Relaxed structures from a DFT study of gaseous GeHF; name: fluorogermylene

They can include metastable forms and fragments. An ion may have rearranged or come apart. Learned potentials proposed many of the starting structures.

The neutral form of GeHF (1 F, 1 Ge and 1 H atoms, singlet), relaxed in ωB97X-D3(BJ):
3
pbc="F F F"
Ge 0.278 0.647 0.294
H -1.159 -0.032 0.481
F 0.881 -0.614 -0.775

The cation of GeHF (1 F, 1 Ge and 1 H atoms, charge +1, doublet), relaxed in ωB97X-D3(BJ):
3
pbc="F F F"
Ge 0.24 0.509 0.24
H -1.256 0.056 0.553
F 1.016 -0.565 -0.793

The anion of GeHF (1 F, 1 Ge and 1 H atoms, charge -1, doublet), relaxed in ωB97X-D3(BJ):
3
pbc="F F F"
Ge 0.24 0.334 -0.68
H 1.091 0.049 0.679
F -1.331 -0.384 0.001
